Relaxed structures: I41/amd Sn(100) on R-3m KPrO2(0001)

6 cells of Sn(100) on 10 of KPrO2(0001), with [001] along [1-100]; the film is strained by +4.2% and −0.8% in the plane and −1.6% along its normal. The learned potential PET-MAD placed the film on the substrate, for up to three pairs of terminations. DFT then relaxed up to 6 Å on each side of the interface, with the rest of the substrate held and the rest of the film rigid, and the same atoms of each slab alone.

The interface (K30O60Pr30Sn48), relaxed in r2SCAN+rVV10:
168
Lattice="-5.4706 -3.1584 0 9.1176 -15.7922 0 0 0 43.2" pbc="T T F"
K 5.297 -15.894 6.695
K 3.474 -12.735 6.695
K 1.65 -9.577 6.695
K -0.173 -6.418 6.695
K -1.997 -3.26 6.695
O 5.359 -13.75 8.275
O 3.535 -10.591 8.275
O 1.712 -7.433 8.275
O -0.112 -4.274 8.275
O -1.935 -1.116 8.275
O 3.702 -16.811 8.47
O 1.879 -13.653 8.47
O 0.055 -10.495 8.47
O -1.768 -7.336 8.47
O -3.592 -4.178 8.47
Pr 7.295 -14.736 9.428
Pr 5.471 -11.577 9.428
Pr 3.647 -8.419 9.428
Pr 1.824 -5.26 9.428
Pr 0 -2.102 9.428
Pr 5.455 -17.903 9.686
Pr 3.632 -14.744 9.686
Pr 1.808 -11.586 9.686
Pr -0.015 -8.428 9.686
Pr -1.839 -5.269 9.686
O 5.511 -15.767 10.843
O 7.231 -12.67 10.757
O 3.687 -12.608 10.843
O 5.408 -9.512 10.757
O 1.864 -9.45 10.843
O 3.584 -6.353 10.757
O 0.04 -6.291 10.843
O 1.761 -3.195 10.757
O -1.783 -3.133 10.843
O -0.063 -0.036 10.757
K 3.647 -16.845 12.669
K 1.823 -13.687 12.669
K 5.471 -13.687 12.669
K 0 -10.528 12.669
K 3.647 -10.528 12.669
K -1.824 -7.37 12.669
K 1.823 -7.37 12.669
K -3.647 -4.211 12.669
K 0 -4.211 12.669
K -1.824 -1.053 12.669
O 3.647 -14.739 14.557
O 7.294 -14.739 14.557
O 1.824 -11.581 14.557
O 5.471 -11.581 14.557
O 0 -8.422 14.557
O 3.647 -8.423 14.557
O -1.823 -5.264 14.557
O 1.823 -5.264 14.557
O -3.647 -2.106 14.557
O 0 -2.106 14.557
Pr 5.471 -15.792 15.772
Pr 3.647 -12.634 15.772
Pr 7.294 -12.634 15.772
Pr 1.824 -9.475 15.772
Pr 5.471 -9.475 15.772
Pr 0 -6.317 15.772
Pr 3.647 -6.317 15.772
Pr -1.824 -3.158 15.772
Pr 1.823 -3.158 15.772
Pr 0 0 15.772
O 3.647 -16.845 16.987
O 1.823 -13.687 16.987
O 5.471 -13.687 16.987
O 0 -10.528 16.987
O 3.647 -10.528 16.987
O -1.824 -7.37 16.987
O 1.823 -7.37 16.987
O -3.647 -4.211 16.987
O 0 -4.211 16.987
O -1.824 -1.053 16.987
K 3.647 -14.739 18.875
K 7.294 -14.739 18.875
K 1.824 -11.581 18.875
K 5.471 -11.581 18.875
K 0 -8.422 18.875
K 3.647 -8.423 18.875
K -1.823 -5.264 18.875
K 1.823 -5.264 18.875
K -3.647 -2.106 18.875
K 0 -2.106 18.875
O 5.426 -15.819 20.696
O 3.602 -12.659 20.697
O 1.778 -9.501 20.695
O -0.046 -6.343 20.693
O -1.868 -3.186 20.694
O 1.891 -15.753 20.798
O 0.067 -12.594 20.798
O -1.757 -9.436 20.796
O -3.58 -6.279 20.796
O -5.403 -3.121 20.797
Pr 5.482 -13.681 21.858
Pr 3.657 -10.52 21.857
Pr 1.834 -7.362 21.852
Pr 0.012 -4.206 21.851
Pr -1.811 -1.049 21.854
Pr 3.642 -16.849 22.11
Pr 1.817 -13.69 22.109
Pr -0.007 -10.531 22.111
Pr -1.831 -7.374 22.11
Pr -3.653 -4.216 22.11
O 7.225 -14.783 23.053
O 5.399 -11.621 23.054
O 3.574 -8.461 23.054
O 1.75 -5.306 23.055
O -0.071 -2.15 23.054
O 3.768 -14.672 23.23
O 1.941 -11.508 23.23
O 0.117 -8.35 23.229
O -1.703 -5.197 23.229
O -3.524 -2.042 23.229
K 5.653 -15.723 24.844
K 3.802 -12.528 24.841
K 1.973 -9.343 24.852
K 0.162 -6.212 24.858
K -1.64 -3.092 24.855
Sn -0.494 -8.241 28.123
Sn 2.259 -6.65 28.122
Sn -1.993 -5.576 28.107
Sn 0.76 -3.987 28.116
Sn -3.549 -2.952 28.146
Sn -0.791 -1.361 28.145
Sn 4.075 -16.104 28.183
Sn 6.841 -14.508 28.181
Sn 2.536 -13.503 28.195
Sn 5.302 -11.905 28.19
Sn 1.054 -10.863 28.157
Sn 3.814 -9.267 28.158
Sn 0.933 -7.404 30.833
Sn -3.395 -6.393 30.849
Sn -0.662 -4.815 30.823
Sn -2.111 -2.142 30.849
Sn 2.694 -16.915 30.894
Sn 5.429 -15.335 30.873
Sn 1.221 -14.255 30.902
Sn 3.959 -12.676 30.881
Sn -0.35 -11.653 30.878
Sn 2.385 -10.075 30.856
Sn -1.804 -8.983 30.857
Sn -4.846 -3.722 30.871
Sn 4.174 -16.058 33.736
Sn 6.909 -14.479 33.736
Sn 2.469 -13.532 33.739
Sn 5.205 -11.953 33.739
Sn 1.135 -10.794 33.736
Sn 3.87 -9.215 33.736
Sn -0.57 -8.268 33.739
Sn 2.166 -6.689 33.739
Sn -1.904 -5.53 33.736
Sn 0.831 -3.951 33.736
Sn -3.609 -3.004 33.739
Sn -0.874 -1.425 33.739
Sn 2.726 -16.893 36.449
Sn 5.462 -15.314 36.449
Sn -0.313 -11.629 36.449
Sn 2.422 -10.05 36.449
Sn -3.352 -6.365 36.449
Sn -0.617 -4.786 36.449
Sn 1.201 -14.268 36.453
Sn 3.936 -12.689 36.453
Sn -1.839 -9.004 36.453
Sn 0.897 -7.425 36.453
Sn -4.878 -3.74 36.453
Sn -2.142 -2.16 36.453

The strained slab of I41/amd Sn(100) alone (Sn48), relaxed in r2SCAN+rVV10:
48
Lattice="-5.4706 -3.1584 0 9.1176 -15.7922 0 0 0 21.6" pbc="T T F"
Sn 4.088 -16.105 6.662
Sn 6.823 -14.526 6.662
Sn 2.559 -13.478 6.665
Sn 5.294 -11.899 6.665
Sn 1.049 -10.84 6.662
Sn 3.784 -9.261 6.663
Sn -0.48 -8.214 6.665
Sn 2.255 -6.635 6.665
Sn -1.99 -5.576 6.662
Sn 0.745 -3.997 6.662
Sn -3.52 -2.95 6.665
Sn -0.785 -1.371 6.665
Sn 2.68 -16.916 9.388
Sn 5.416 -15.337 9.388
Sn 1.229 -14.244 9.39
Sn 3.965 -12.665 9.39
Sn -0.358 -11.652 9.388
Sn 2.377 -10.073 9.388
Sn -1.81 -8.98 9.39
Sn 0.925 -7.401 9.39
Sn -3.398 -6.388 9.388
Sn -0.663 -4.809 9.388
Sn -4.848 -3.716 9.39
Sn -2.113 -2.137 9.39
Sn 4.166 -16.058 12.273
Sn 6.901 -14.478 12.273
Sn 2.461 -13.531 12.276
Sn 5.196 -11.952 12.276
Sn 1.126 -10.793 12.273
Sn 3.862 -9.214 12.273
Sn -0.578 -8.267 12.276
Sn 2.157 -6.688 12.276
Sn -1.913 -5.529 12.273
Sn 0.823 -3.95 12.273
Sn -3.617 -3.003 12.276
Sn -0.882 -1.424 12.276
Sn 2.718 -16.893 14.986
Sn 5.453 -15.314 14.986
Sn 1.192 -14.267 14.99
Sn 3.928 -12.688 14.99
Sn -0.321 -11.629 14.986
Sn 2.414 -10.05 14.986
Sn -1.847 -9.003 14.99
Sn 0.888 -7.424 14.99
Sn -3.36 -6.365 14.986
Sn -0.625 -4.785 14.986
Sn -4.886 -3.739 14.99
Sn -2.151 -2.16 14.99
